Relaxed surfaces of Ga11Cu34Al6 (R3m)

Miller indices refer to the conventional cell with roughly a = 12.2 Å, c = 14.9 Å. A slab's termination, or an adsorbate's site, needn't be the most stable one. Unless it was free, the lattice is the bulk crystal's, which may come from another functional.

A (11-20) slab (12 Al, 68 Cu and 22 Ga atoms), relaxed in RPBE with the first 39 atoms held:
102
Lattice="8.8504 0 0 0.0526 12.5348 0 0 0 25.3124" pbc="T T F"
Al 4.244 6.461 10.942
Cu 6.046 0.095 11.126
Cu 8.69 0.231 11.071
Al 1.828 1.891 11.139
Cu 4.474 2.296 11.085
Cu 0.018 4.07 11.126
Cu 6.104 4.53 11.146
Cu 6.215 8.275 11.089
Cu 0.095 8.581 11.096
Cu 4.548 10.423 11.102
Ga 1.721 10.897 11.069
Cu 1.613 6.368 11.18
Cu 3.014 4.262 11.548
Cu 2.851 8.575 11.645
Al 7.348 10.543 11.626
Ga 7.792 6.351 11.703
Ga 7.108 2.222 11.759
Cu 3.594 0.152 11.994
Cu 1.365 0.112 13.319
Cu 7.629 0.055 13.319
Cu 2.949 2.295 13.319
Cu 0.321 2.351 13.319
Ga 4.906 3.787 13.319
Cu 7.468 4.284 13.319
Ga 1.223 4.73 13.319
Cu 5.772 6.269 13.319
Cu 3.234 6.351 13.319
Ga 1.055 7.716 13.319
Cu 7.442 8.514 13.319
Ga 4.898 8.64 13.319
Cu 0.487 10.254 13.319
Ga 3.095 10.587 13.319
Cu 5.519 11.357 13.319
Cu 3.594 0.152 14.644
Ga 7.108 2.222 14.879
Ga 7.792 6.351 14.934
Cu 2.851 8.575 14.993
Al 7.348 10.543 15.011
Cu 3.014 4.262 15.09
Ga 3.032 4.402 6.705
Ga 1.024 1.499 6.766
Ga 1.204 10.917 6.945
Ga 4.697 2.274 6.992
Ga 4.758 10.381 7.025
Cu 3.129 0.099 7.149
Cu 7.35 2.366 7.132
Cu 5.658 4.605 7.123
Cu 2.828 8.703 7.102
Cu 7.468 10.551 7.118
Cu 0.505 3.98 7.159
Cu 7.776 6.092 7.169
Cu 5.735 0.083 7.343
Cu 1.503 6.384 7.29
Cu 0.188 8.534 7.414
Ga 6.544 8.289 7.736
Cu 3.928 6.472 7.962
Ga 7.897 0.122 8.476
Cu 2.768 2.34 8.735
Al 7.425 4.247 8.891
Cu 2.973 10.531 8.912
Cu 1.558 0.116 9.211
Cu 6.081 6.345 9.239
Cu 6.173 1.969 9.314
Cu 0.133 2.288 9.292
Cu 4.437 4.215 9.314
Ga 1.817 4.66 9.286
Al 1.936 8.061 9.275
Cu 4.493 8.557 9.286
Cu 8.857 10.384 9.32
Cu 6.196 10.724 9.294
Cu 8.704 6.612 9.36
Al 4.172 0.199 9.473
Cu 6.056 4.548 15.434
Cu 6.047 0.093 15.536
Cu 8.723 0.237 15.509
Al 1.816 1.917 15.519
Cu 4.515 2.301 15.548
Cu 0.112 4.091 15.5
Cu 1.621 6.368 15.526
Cu 6.17 8.28 15.515
Cu 0.084 8.575 15.527
Cu 4.576 10.425 15.563
Ga 1.695 10.884 15.6
Al 4.281 6.451 15.656
Al 4.201 0.157 17.23
Cu 0.029 2.254 17.35
Cu 4.408 8.468 17.312
Cu 1.586 0.14 17.443
Cu 6.14 2.04 17.444
Cu 4.535 4.253 17.372
Cu 6.098 6.381 17.402
Cu 8.748 6.412 17.417
Cu 8.865 10.443 17.434
Al 1.758 8.379 17.466
Cu 6.164 10.719 17.46
Ga 1.603 4.383 17.646
Cu 2.977 2.289 17.726
Al 7.349 4.236 17.653
Cu 3.051 10.542 17.713
Ga 7.693 0.111 17.908
Cu 3.108 6.326 17.863
Ga 7.32 8.511 17.858

A (11-20) slab (12 Al, 68 Cu and 22 Ga atoms), relaxed in RPBE with the first 67 atoms held:
102
Lattice="8.8504 0 0 0.0526 12.5348 0 0 0 25.3124" pbc="T T F"
Ga 1.024 1.499 5.516
Ga 3.032 4.402 5.455
Ga 4.697 2.274 5.742
Ga 1.204 10.917 5.695
Ga 4.758 10.381 5.775
Cu 3.129 0.099 5.899
Cu 7.35 2.366 5.882
Cu 0.505 3.98 5.909
Cu 5.658 4.605 5.873
Cu 7.776 6.092 5.919
Cu 2.828 8.703 5.852
Cu 7.468 10.551 5.868
Cu 1.503 6.384 6.04
Cu 5.735 0.083 6.093
Cu 0.188 8.534 6.164
Ga 6.544 8.289 6.486
Cu 3.928 6.472 6.712
Ga 7.897 0.122 7.226
Cu 2.768 2.34 7.485
Al 7.425 4.247 7.641
Cu 2.973 10.531 7.662
Cu 1.558 0.116 7.961
Cu 0.133 2.288 8.042
Ga 1.817 4.66 8.036
Cu 6.081 6.345 7.989
Al 1.936 8.061 8.025
Cu 4.493 8.557 8.036
Cu 6.196 10.724 8.044
Cu 6.173 1.969 8.064
Cu 4.437 4.215 8.064
Cu 8.704 6.612 8.11
Cu 8.857 10.384 8.07
Al 4.172 0.199 8.223
Al 4.244 6.461 9.692
Cu 8.69 0.231 9.821
Cu 4.474 2.296 9.835
Cu 6.215 8.275 9.839
Cu 0.095 8.581 9.846
Ga 1.721 10.897 9.819
Cu 6.046 0.095 9.876
Al 1.828 1.891 9.889
Cu 0.018 4.07 9.876
Cu 6.104 4.53 9.896
Cu 1.613 6.368 9.93
Cu 4.548 10.423 9.852
Cu 3.014 4.262 10.298
Cu 2.851 8.575 10.395
Al 7.348 10.543 10.376
Ga 7.108 2.222 10.509
Ga 7.792 6.351 10.453
Cu 3.594 0.152 10.744
Cu 1.365 0.112 12.069
Cu 7.629 0.055 12.069
Cu 2.949 2.295 12.069
Cu 0.321 2.351 12.069
Ga 4.906 3.787 12.069
Cu 7.468 4.284 12.069
Ga 1.223 4.73 12.069
Cu 5.772 6.269 12.069
Cu 3.234 6.351 12.069
Ga 1.055 7.716 12.069
Cu 7.442 8.514 12.069
Ga 4.898 8.64 12.069
Cu 0.487 10.254 12.069
Ga 3.095 10.587 12.069
Cu 5.519 11.357 12.069
Cu 3.594 0.152 13.394
Cu 2.823 8.582 13.73
Ga 7.192 2.265 13.785
Ga 7.836 6.346 13.753
Al 7.348 10.548 13.787
Cu 2.955 4.242 13.897
Cu 6.05 4.575 14.166
Cu 6.05 0.111 14.274
Cu 8.726 0.212 14.265
Al 1.817 1.895 14.274
Cu 4.533 2.313 14.285
Cu 0.158 4.102 14.266
Cu 1.62 6.379 14.284
Cu 6.173 8.276 14.267
Cu 0.093 8.592 14.269
Cu 4.576 10.423 14.317
Al 4.271 6.449 14.406
Ga 1.713 10.895 14.352
Al 4.2 0.142 15.972
Cu 0.029 2.247 16.111
Cu 4.553 4.262 16.124
Cu 6.116 6.388 16.137
Cu 4.395 8.459 16.054
Cu 1.589 0.145 16.21
Cu 6.092 2.025 16.248
Cu 8.78 6.393 16.223
Al 1.749 8.384 16.225
Cu 8.876 10.457 16.182
Cu 6.168 10.71 16.211
Al 7.335 4.223 16.399
Cu 3.009 2.29 16.471
Ga 1.592 4.354 16.463
Cu 3.045 10.538 16.476
Cu 3.077 6.314 16.602
Ga 7.354 8.509 16.602
Ga 7.685 0.112 16.674

A (11-20) slab with O added as an adsorbate (12 Al, 68 Cu, 22 Ga and 1 O atoms), relaxed in RPBE with the first 67 atoms held:
103
Lattice="8.8504 0 0 0.0526 12.5348 0 0 0 25.3124" pbc="T T F"
Ga 1.024 1.499 5.516
Ga 3.032 4.402 5.455
Ga 4.697 2.274 5.742
Ga 1.204 10.917 5.695
Ga 4.758 10.381 5.775
Cu 3.129 0.099 5.899
Cu 7.35 2.366 5.882
Cu 0.505 3.98 5.909
Cu 5.658 4.605 5.873
Cu 7.776 6.092 5.919
Cu 2.828 8.703 5.852
Cu 7.468 10.551 5.868
Cu 1.503 6.384 6.04
Cu 5.735 0.083 6.093
Cu 0.188 8.534 6.164
Ga 6.544 8.289 6.486
Cu 3.928 6.472 6.712
Ga 7.897 0.122 7.226
Cu 2.768 2.34 7.485
Al 7.425 4.247 7.641
Cu 2.973 10.531 7.662
Cu 1.558 0.116 7.961
Cu 0.133 2.288 8.042
Ga 1.817 4.66 8.036
Cu 6.081 6.345 7.989
Al 1.936 8.061 8.025
Cu 4.493 8.557 8.036
Cu 6.196 10.724 8.044
Cu 6.173 1.969 8.064
Cu 4.437 4.215 8.064
Cu 8.704 6.612 8.11
Cu 8.857 10.384 8.07
Al 4.172 0.199 8.223
Al 4.244 6.461 9.692
Cu 8.69 0.231 9.821
Cu 4.474 2.296 9.835
Cu 6.215 8.275 9.839
Cu 0.095 8.581 9.846
Ga 1.721 10.897 9.819
Cu 6.046 0.095 9.876
Al 1.828 1.891 9.889
Cu 0.018 4.07 9.876
Cu 6.104 4.53 9.896
Cu 1.613 6.368 9.93
Cu 4.548 10.423 9.852
Cu 3.014 4.262 10.298
Cu 2.851 8.575 10.395
Al 7.348 10.543 10.376
Ga 7.108 2.222 10.509
Ga 7.792 6.351 10.453
Cu 3.594 0.152 10.744
Cu 1.365 0.112 12.069
Cu 7.629 0.055 12.069
Cu 2.949 2.295 12.069
Cu 0.321 2.351 12.069
Ga 4.906 3.787 12.069
Cu 7.468 4.284 12.069
Ga 1.223 4.73 12.069
Cu 5.772 6.269 12.069
Cu 3.234 6.351 12.069
Ga 1.055 7.716 12.069
Cu 7.442 8.514 12.069
Ga 4.898 8.64 12.069
Cu 0.487 10.254 12.069
Ga 3.095 10.587 12.069
Cu 5.519 11.357 12.069
Cu 3.594 0.152 13.394
Ga 7.188 2.248 13.736
Cu 2.841 8.578 13.73
Cu 2.943 4.243 13.818
Ga 7.871 6.311 13.776
Al 7.317 10.532 13.807
Cu 6.087 4.573 14.213
Cu 6.152 8.144 14.188
Cu 6.045 0.133 14.254
Cu 8.719 0.21 14.274
Al 1.837 1.874 14.271
Cu 4.517 2.333 14.29
Cu 0.139 4.08 14.276
Cu 1.609 6.38 14.293
Cu 0.064 8.574 14.328
Cu 4.637 10.411 14.315
Al 4.242 6.409 14.427
Ga 1.74 10.884 14.383
Al 4.16 0.238 15.949
Cu 0.125 2.291 16.13
Cu 4.452 4.256 16.068
Cu 4.427 8.507 16.051
Cu 8.818 10.512 16.14
Cu 1.581 0.131 16.225
Cu 6.11 1.987 16.22
Cu 5.971 6.461 16.245
Al 1.824 8.504 16.207
Ga 1.704 4.409 16.319
Cu 6.072 11.034 16.315
Cu 0.114 6.616 16.352
Cu 2.93 2.283 16.536
Al 7.326 4.151 16.452
Ga 7.075 8.772 16.479
Cu 3.17 10.605 16.505
Cu 3.075 6.408 16.649
Ga 7.808 0.204 16.78
O 7.488 5.667 17.321

A (11-20) slab with O added as an adsorbate (12 Al, 68 Cu, 22 Ga and 1 O atoms), relaxed in RPBE with the first 67 atoms held:
103
Lattice="8.8504 0 0 0.0526 12.5348 0 0 0 25.3124" pbc="T T F"
Ga 1.024 1.499 5.516
Ga 3.032 4.402 5.455
Ga 4.697 2.274 5.742
Ga 1.204 10.917 5.695
Ga 4.758 10.381 5.775
Cu 3.129 0.099 5.899
Cu 7.35 2.366 5.882
Cu 0.505 3.98 5.909
Cu 5.658 4.605 5.873
Cu 7.776 6.092 5.919
Cu 2.828 8.703 5.852
Cu 7.468 10.551 5.868
Cu 1.503 6.384 6.04
Cu 5.735 0.083 6.093
Cu 0.188 8.534 6.164
Ga 6.544 8.289 6.486
Cu 3.928 6.472 6.712
Ga 7.897 0.122 7.226
Cu 2.768 2.34 7.485
Al 7.425 4.247 7.641
Cu 2.973 10.531 7.662
Cu 1.558 0.116 7.961
Cu 0.133 2.288 8.042
Ga 1.817 4.66 8.036
Cu 6.081 6.345 7.989
Al 1.936 8.061 8.025
Cu 4.493 8.557 8.036
Cu 6.196 10.724 8.044
Cu 6.173 1.969 8.064
Cu 4.437 4.215 8.064
Cu 8.704 6.612 8.11
Cu 8.857 10.384 8.07
Al 4.172 0.199 8.223
Al 4.244 6.461 9.692
Cu 8.69 0.231 9.821
Cu 4.474 2.296 9.835
Cu 6.215 8.275 9.839
Cu 0.095 8.581 9.846
Ga 1.721 10.897 9.819
Cu 6.046 0.095 9.876
Al 1.828 1.891 9.889
Cu 0.018 4.07 9.876
Cu 6.104 4.53 9.896
Cu 1.613 6.368 9.93
Cu 4.548 10.423 9.852
Cu 3.014 4.262 10.298
Cu 2.851 8.575 10.395
Al 7.348 10.543 10.376
Ga 7.108 2.222 10.509
Ga 7.792 6.351 10.453
Cu 3.594 0.152 10.744
Cu 1.365 0.112 12.069
Cu 7.629 0.055 12.069
Cu 2.949 2.295 12.069
Cu 0.321 2.351 12.069
Ga 4.906 3.787 12.069
Cu 7.468 4.284 12.069
Ga 1.223 4.73 12.069
Cu 5.772 6.269 12.069
Cu 3.234 6.351 12.069
Ga 1.055 7.716 12.069
Cu 7.442 8.514 12.069
Ga 4.898 8.64 12.069
Cu 0.487 10.254 12.069
Ga 3.095 10.587 12.069
Cu 5.519 11.357 12.069
Cu 3.594 0.152 13.394
Ga 7.856 6.338 13.722
Al 7.302 10.541 13.744
Cu 2.831 8.563 13.759
Ga 7.24 2.262 13.853
Cu 2.938 4.219 13.857
Cu 6.061 4.576 14.162
Cu 0.082 8.623 14.21
Cu 6.056 0.121 14.282
Cu 8.738 0.14 14.272
Al 1.82 1.859 14.271
Cu 4.537 2.324 14.296
Cu 0.163 4.12 14.314
Cu 6.203 8.234 14.255
Cu 4.587 10.419 14.308
Cu 1.645 6.384 14.351
Al 4.268 6.429 14.406
Ga 1.791 10.86 14.412
Al 4.178 0.123 15.966
Cu 8.752 10.498 16.039
Cu 4.515 4.265 16.116
Cu 6.115 6.347 16.146
Cu 4.615 8.497 16.091
Cu 1.588 0.115 16.222
Cu 0.109 2.275 16.163
Cu 8.7 6.284 16.197
Al 1.454 8.302 16.249
Cu 6.169 10.761 16.226
Cu 6.024 1.975 16.296
Al 7.272 4.145 16.412
Ga 1.75 4.439 16.417
Cu 2.984 2.266 16.472
Ga 7.354 8.492 16.635
Cu 3.157 10.545 16.602
Ga 7.715 0.17 16.718
Cu 3.266 6.404 16.703
O 2.897 8.581 17.246

A (11-20) slab with O added as an adsorbate (12 Al, 68 Cu, 22 Ga and 1 O atoms), relaxed in RPBE with the first 67 atoms held:
103
Lattice="8.8504 0 0 0.0526 12.5348 0 0 0 25.3124" pbc="T T F"
Ga 1.024 1.499 5.516
Ga 3.032 4.402 5.455
Ga 4.697 2.274 5.742
Ga 1.204 10.917 5.695
Ga 4.758 10.381 5.775
Cu 3.129 0.099 5.899
Cu 7.35 2.366 5.882
Cu 0.505 3.98 5.909
Cu 5.658 4.605 5.873
Cu 7.776 6.092 5.919
Cu 2.828 8.703 5.852
Cu 7.468 10.551 5.868
Cu 1.503 6.384 6.04
Cu 5.735 0.083 6.093
Cu 0.188 8.534 6.164
Ga 6.544 8.289 6.486
Cu 3.928 6.472 6.712
Ga 7.897 0.122 7.226
Cu 2.768 2.34 7.485
Al 7.425 4.247 7.641
Cu 2.973 10.531 7.662
Cu 1.558 0.116 7.961
Cu 0.133 2.288 8.042
Ga 1.817 4.66 8.036
Cu 6.081 6.345 7.989
Al 1.936 8.061 8.025
Cu 4.493 8.557 8.036
Cu 6.196 10.724 8.044
Cu 6.173 1.969 8.064
Cu 4.437 4.215 8.064
Cu 8.704 6.612 8.11
Cu 8.857 10.384 8.07
Al 4.172 0.199 8.223
Al 4.244 6.461 9.692
Cu 8.69 0.231 9.821
Cu 4.474 2.296 9.835
Cu 6.215 8.275 9.839
Cu 0.095 8.581 9.846
Ga 1.721 10.897 9.819
Cu 6.046 0.095 9.876
Al 1.828 1.891 9.889
Cu 0.018 4.07 9.876
Cu 6.104 4.53 9.896
Cu 1.613 6.368 9.93
Cu 4.548 10.423 9.852
Cu 3.014 4.262 10.298
Cu 2.851 8.575 10.395
Al 7.348 10.543 10.376
Ga 7.108 2.222 10.509
Ga 7.792 6.351 10.453
Cu 3.594 0.152 10.744
Cu 1.365 0.112 12.069
Cu 7.629 0.055 12.069
Cu 2.949 2.295 12.069
Cu 0.321 2.351 12.069
Ga 4.906 3.787 12.069
Cu 7.468 4.284 12.069
Ga 1.223 4.73 12.069
Cu 5.772 6.269 12.069
Cu 3.234 6.351 12.069
Ga 1.055 7.716 12.069
Cu 7.442 8.514 12.069
Ga 4.898 8.64 12.069
Cu 0.487 10.254 12.069
Ga 3.095 10.587 12.069
Cu 5.519 11.357 12.069
Cu 3.594 0.152 13.394
Ga 7.856 6.358 13.675
Ga 7.145 2.281 13.773
Cu 2.98 4.246 13.815
Cu 2.811 8.607 13.752
Al 7.364 10.548 13.791
Cu 8.731 0.329 14.232
Cu 6.094 4.582 14.207
Cu 6.062 0.102 14.324
Al 1.855 1.916 14.293
Cu 4.544 2.311 14.307
Cu 0.116 4.111 14.321
Cu 1.639 6.367 14.272
Cu 6.201 8.253 14.272
Cu 0.099 8.576 14.28
Cu 4.573 10.431 14.324
Ga 1.625 10.9 14.327
Al 4.256 6.463 14.402
Al 4.134 0.048 15.963
Cu 4.471 4.261 16.054
Cu 4.433 8.493 16.06
Cu 1.568 0.087 16.214
Cu 0.208 2.225 16.194
Cu 6.048 6.387 16.174
Cu 8.739 6.366 16.152
Al 1.778 8.254 16.231
Cu 6.194 10.629 16.201
Ga 1.755 4.434 16.337
Cu 0.146 10.291 16.32
Cu 5.877 1.829 16.406
Cu 2.937 10.465 16.446
Cu 3.025 2.232 16.508
Al 7.297 4.287 16.478
Ga 7.817 12.497 16.577
Cu 3.282 6.358 16.739
Ga 7.345 8.452 16.665
O 7.409 2.762 17.33

A (11-20) slab (12 Al, 68 Cu and 22 Ga atoms), relaxed in RPBE with the first 67 atoms held:
102
Lattice="8.8504 0 0 0.0526 12.5348 0 0 0 25.3124" pbc="T T F"
Ga 1.024 1.499 5.516
Ga 3.032 4.402 5.455
Ga 4.697 2.274 5.742
Ga 1.204 10.917 5.695
Ga 4.758 10.381 5.775
Cu 3.129 0.099 5.899
Cu 7.35 2.366 5.882
Cu 0.505 3.98 5.909
Cu 5.658 4.605 5.873
Cu 7.776 6.092 5.919
Cu 2.828 8.703 5.852
Cu 7.468 10.551 5.868
Cu 1.503 6.384 6.04
Cu 5.735 0.083 6.093
Cu 0.188 8.534 6.164
Ga 6.544 8.289 6.486
Cu 3.928 6.472 6.712
Ga 7.897 0.122 7.226
Cu 2.768 2.34 7.485
Al 7.425 4.247 7.641
Cu 2.973 10.531 7.662
Cu 1.558 0.116 7.961
Cu 0.133 2.288 8.042
Ga 1.817 4.66 8.036
Cu 6.081 6.345 7.989
Al 1.936 8.061 8.025
Cu 4.493 8.557 8.036
Cu 6.196 10.724 8.044
Cu 6.173 1.969 8.064
Cu 4.437 4.215 8.064
Cu 8.704 6.612 8.11
Cu 8.857 10.384 8.07
Al 4.172 0.199 8.223
Al 4.244 6.461 9.692
Cu 8.69 0.231 9.821
Cu 4.474 2.296 9.835
Cu 6.215 8.275 9.839
Cu 0.095 8.581 9.846
Ga 1.721 10.897 9.819
Cu 6.046 0.095 9.876
Al 1.828 1.891 9.889
Cu 0.018 4.07 9.876
Cu 6.104 4.53 9.896
Cu 1.613 6.368 9.93
Cu 4.548 10.423 9.852
Cu 3.014 4.262 10.298
Cu 2.851 8.575 10.395
Al 7.348 10.543 10.376
Ga 7.108 2.222 10.509
Ga 7.792 6.351 10.453
Cu 3.594 0.152 10.744
Cu 1.365 0.112 12.069
Cu 7.629 0.055 12.069
Cu 2.949 2.295 12.069
Cu 0.321 2.351 12.069
Ga 4.906 3.787 12.069
Cu 7.468 4.284 12.069
Ga 1.223 4.73 12.069
Cu 5.772 6.269 12.069
Cu 3.234 6.351 12.069
Ga 1.055 7.716 12.069
Cu 7.442 8.514 12.069
Ga 4.898 8.64 12.069
Cu 0.487 10.254 12.069
Ga 3.095 10.587 12.069
Cu 5.519 11.357 12.069
Cu 3.594 0.152 13.394
Cu 2.83 8.568 13.723
Ga 7.211 2.241 13.781
Ga 7.845 6.317 13.772
Al 7.316 10.524 13.785
Cu 2.922 4.225 13.901
Cu 0.169 4.071 14.249
Cu 6.066 4.545 14.191
Cu 6.168 8.221 14.231
Cu 6.045 0.109 14.269
Cu 8.723 0.151 14.281
Al 1.803 1.858 14.254
Cu 4.529 2.323 14.285
Cu 1.611 6.374 14.271
Cu 0.077 8.581 14.284
Cu 4.603 10.398 14.289
Al 4.263 6.421 14.414
Ga 1.737 10.843 14.383
Al 4.219 0.219 15.99
Cu 0.058 2.243 16.132
Cu 4.49 4.303 16.109
Cu 6.136 6.381 16.126
Cu 4.422 8.442 16.055
Cu 8.778 10.496 16.118
Cu 1.614 0.125 16.19
Cu 6.116 2.104 16.224
Al 1.77 8.481 16.214
Cu 8.806 6.484 16.25
Cu 6.088 10.765 16.26
Cu 2.941 2.326 16.446
Al 7.416 4.268 16.403
Ga 1.556 4.387 16.484
Cu 3.187 10.573 16.474
Cu 3.005 6.361 16.591
Ga 7.266 8.551 16.608
Ga 7.642 0.156 16.689

A (11-20) slab with CO added as an adsorbate (12 Al, 1 C, 68 Cu, 22 Ga and 1 O atoms), relaxed in RPBE with the first 69 atoms held:
104
Lattice="8.8504 0 0 0.0526 12.5348 0 0 0 25.3124" pbc="T T F"
Ga 7.693 0.111 6.154
Cu 3.108 6.326 6.2
Ga 7.32 8.511 6.205
Cu 2.977 2.289 6.337
Cu 3.051 10.542 6.349
Al 7.349 4.236 6.41
Ga 1.603 4.383 6.416
Cu 1.586 0.14 6.62
Cu 6.14 2.04 6.618
Cu 8.748 6.412 6.645
Al 1.758 8.379 6.597
Cu 8.865 10.443 6.628
Cu 6.164 10.719 6.603
Cu 0.029 2.254 6.713
Cu 4.535 4.253 6.691
Cu 6.098 6.381 6.661
Al 4.201 0.157 6.833
Cu 4.408 8.468 6.751
Al 4.281 6.451 8.407
Cu 6.047 0.093 8.526
Al 1.816 1.917 8.544
Cu 4.515 2.301 8.514
Cu 1.621 6.368 8.537
Cu 6.17 8.28 8.547
Cu 0.084 8.575 8.535
Cu 4.576 10.425 8.499
Ga 1.695 10.884 8.463
Cu 8.723 0.237 8.553
Cu 0.112 4.091 8.562
Cu 6.056 4.548 8.629
Cu 3.014 4.262 8.972
Ga 7.792 6.351 9.128
Cu 2.851 8.575 9.07
Al 7.348 10.543 9.051
Ga 7.108 2.222 9.184
Cu 3.594 0.152 9.418
Cu 1.365 0.112 10.744
Cu 7.629 0.055 10.744
Cu 2.949 2.295 10.744
Cu 0.321 2.351 10.744
Ga 4.906 3.787 10.744
Cu 7.468 4.284 10.744
Ga 1.223 4.73 10.744
Cu 5.772 6.269 10.744
Cu 3.234 6.351 10.744
Ga 1.055 7.716 10.744
Cu 7.442 8.514 10.744
Ga 4.898 8.64 10.744
Cu 0.487 10.254 10.744
Ga 3.095 10.587 10.744
Cu 5.519 11.357 10.744
Cu 3.594 0.152 12.069
Ga 7.108 2.222 12.303
Ga 7.792 6.351 12.359
Cu 2.851 8.575 12.417
Al 7.348 10.543 12.436
Cu 3.014 4.262 12.515
Cu 6.046 0.095 12.937
Al 1.828 1.891 12.923
Cu 0.018 4.07 12.936
Cu 6.104 4.53 12.916
Cu 1.613 6.368 12.883
Cu 8.69 0.231 12.991
Cu 4.474 2.296 12.978
Cu 6.215 8.275 12.973
Cu 0.095 8.581 12.966
Cu 4.548 10.423 12.96
Ga 1.721 10.897 12.993
Al 4.244 6.461 13.12
Al 4.179 0.236 14.6
Cu 6.197 1.992 14.732
Cu 4.44 4.21 14.737
Cu 8.861 10.402 14.736
Cu 1.563 0.118 14.847
Cu 0.134 2.293 14.758
Ga 1.803 4.66 14.764
Cu 6.076 6.324 14.822
Cu 8.685 6.622 14.765
Al 1.956 8.057 14.783
Cu 4.501 8.562 14.778
Cu 6.183 10.794 14.771
Cu 3.003 10.552 15.15
Al 7.445 4.267 15.187
Cu 2.752 2.35 15.325
Ga 7.912 0.151 15.593
Ga 6.829 8.435 15.838
Cu 3.89 6.445 16.038
Cu 5.751 0.081 16.732
Cu 0.31 8.609 16.681
Cu 1.496 6.383 16.769
Cu 3.142 0.113 16.915
Cu 7.352 2.364 16.923
Cu 0.534 3.954 16.889
Cu 5.637 4.585 16.935
Cu 2.889 8.713 16.949
Cu 7.503 10.593 16.939
Cu 7.721 6.155 16.981
Ga 4.821 10.345 17.043
Ga 4.701 2.256 17.069
Ga 1.247 10.969 17.157
Ga 1.026 1.489 17.324
Ga 3.038 4.389 17.336
C 7.271 6.291 18.772
O 7.042 6.361 19.9

A (11-20) slab with CO added as an adsorbate (12 Al, 1 C, 68 Cu, 22 Ga and 1 O atoms), relaxed in RPBE with the first 67 atoms held:
104
Lattice="8.8504 0 0 0.0526 12.5348 0 0 0 25.3124" pbc="T T F"
Ga 1.024 1.499 5.516
Ga 3.032 4.402 5.455
Ga 4.697 2.274 5.742
Ga 1.204 10.917 5.695
Ga 4.758 10.381 5.775
Cu 3.129 0.099 5.899
Cu 7.35 2.366 5.882
Cu 0.505 3.98 5.909
Cu 5.658 4.605 5.873
Cu 7.776 6.092 5.919
Cu 2.828 8.703 5.852
Cu 7.468 10.551 5.868
Cu 1.503 6.384 6.04
Cu 5.735 0.083 6.093
Cu 0.188 8.534 6.164
Ga 6.544 8.289 6.486
Cu 3.928 6.472 6.712
Ga 7.897 0.122 7.226
Cu 2.768 2.34 7.485
Al 7.425 4.247 7.641
Cu 2.973 10.531 7.662
Cu 1.558 0.116 7.961
Cu 0.133 2.288 8.042
Ga 1.817 4.66 8.036
Cu 6.081 6.345 7.989
Al 1.936 8.061 8.025
Cu 4.493 8.557 8.036
Cu 6.196 10.724 8.044
Cu 6.173 1.969 8.064
Cu 4.437 4.215 8.064
Cu 8.704 6.612 8.11
Cu 8.857 10.384 8.07
Al 4.172 0.199 8.223
Al 4.244 6.461 9.692
Cu 8.69 0.231 9.821
Cu 4.474 2.296 9.835
Cu 6.215 8.275 9.839
Cu 0.095 8.581 9.846
Ga 1.721 10.897 9.819
Cu 6.046 0.095 9.876
Al 1.828 1.891 9.889
Cu 0.018 4.07 9.876
Cu 6.104 4.53 9.896
Cu 1.613 6.368 9.93
Cu 4.548 10.423 9.852
Cu 3.014 4.262 10.298
Cu 2.851 8.575 10.395
Al 7.348 10.543 10.376
Ga 7.108 2.222 10.509
Ga 7.792 6.351 10.453
Cu 3.594 0.152 10.744
Cu 1.365 0.112 12.069
Cu 7.629 0.055 12.069
Cu 2.949 2.295 12.069
Cu 0.321 2.351 12.069
Ga 4.906 3.787 12.069
Cu 7.468 4.284 12.069
Ga 1.223 4.73 12.069
Cu 5.772 6.269 12.069
Cu 3.234 6.351 12.069
Ga 1.055 7.716 12.069
Cu 7.442 8.514 12.069
Ga 4.898 8.64 12.069
Cu 0.487 10.254 12.069
Ga 3.095 10.587 12.069
Cu 5.519 11.357 12.069
Cu 3.594 0.152 13.394
Ga 7.19 2.227 13.725
Cu 2.815 8.572 13.725
Ga 7.828 6.298 13.786
Al 7.313 10.524 13.785
Cu 2.906 4.223 14.095
Al 1.782 1.82 14.217
Cu 0.168 4.031 14.194
Cu 5.995 4.53 14.205
Cu 1.575 6.37 14.226
Cu 6.169 8.238 14.223
Cu 6.039 0.105 14.269
Cu 8.705 0.136 14.293
Cu 4.512 2.328 14.322
Cu 0.072 8.575 14.295
Cu 4.602 10.395 14.283
Al 4.264 6.437 14.405
Ga 1.755 10.867 14.4
Al 4.196 0.261 15.98
Cu 4.401 8.432 16.039
Cu 0.056 2.234 16.113
Cu 6.194 6.411 16.054
Cu 8.768 10.478 16.111
Cu 1.599 0.121 16.216
Cu 6.215 2.044 16.162
Al 1.774 8.53 16.228
Cu 4.646 4.267 16.299
Al 7.442 4.28 16.325
Cu 8.813 6.562 16.277
Cu 6.069 10.827 16.272
Cu 2.839 2.378 16.396
Ga 1.369 4.408 16.522
Cu 2.884 6.338 16.498
Cu 3.231 10.594 16.497
Ga 7.2 8.597 16.629
Ga 7.711 0.131 16.742
C 4.535 4.282 18.161
O 4.491 4.279 19.315
